Relaxed structures from a DFT study of the gas-phase protolysis Al(CH3)3 + HN(CH3)2 → Al(N(CH3)2)(CH3)2 + CH4

They can include metastable forms and fragments. Learned potentials proposed many of the starting structures.

The reactants' complex (1 Al, 5 C, 16 H and 1 N atoms, singlet), relaxed in ωB97X-D3(BJ):
23
pbc="F F F"
Al 0.672 -0.445 0.429
C 1.513 1.282 0.907
H 1.906 1.84 0.038
H 0.847 1.966 1.464
H 2.38 1.1 1.569
C 1.599 -1.549 -0.931
H 0.931 -2.28 -1.425
H 2.399 -2.146 -0.457
H 2.086 -0.962 -1.73
C -0.184 -1.461 1.9
H 0.572 -2.061 2.438
H -0.669 -0.823 2.66
H -0.944 -2.182 1.545
C -0.61 0.931 -1.838
H -0.109 1.851 -1.508
H 0.095 0.349 -2.445
H -1.491 1.198 -2.446
N -0.989 0.149 -0.648
H -1.399 -0.73 -0.956
C -1.973 0.855 0.192
H -2.865 1.147 -0.387
H -1.5 1.759 0.602
H -2.268 0.209 1.027
